Relaxed crystal structures

Nb5Ge (Cmmm), relaxed in LDA:
{"group": "Cmmm", "cell": {"a": 4.361, "b": 13.464, "c": 3.401}, "sites": [["Nb", "2a", 0, 0, 0], ["Nb", "4i", 0, 0.3325, 0], ["Nb", "4j", 0, 0.1604, 0.5], ["Ge", "2c", 0.5, 0, 0.5]]}

Nb54B (P4/mmm), no spin, relaxed in r2SCAN:
{"group": "P4/mmm", "cell": {"a": 9.904, "c": 10.031}, "sites": [["B", "1a", 0, 0, 0], ["Nb", "2g", 0, 0, 0.2118], ["Nb", "1b", 0, 0, 0.5], ["Nb", "8s", 0.334, 0, 0.1658], ["Nb", "4m", 0.3358, 0, 0.5], ["Nb", "8r", 0.3349, 0.3349, 0.1665], ["Nb", "4k", 0.3337, 0.3337, 0.5], ["Nb", "4j", 0.1633, 0.1633, 0], ["Nb", "8r", 0.1729, 0.1729, 0.3387], ["Nb", "4n", 0.1676, 0.5, 0], ["Nb", "8t", 0.1645, 0.5, 0.3318], ["Nb", "1c", 0.5, 0.5, 0], ["Nb", "2h", 0.5, 0.5, 0.3323]]}
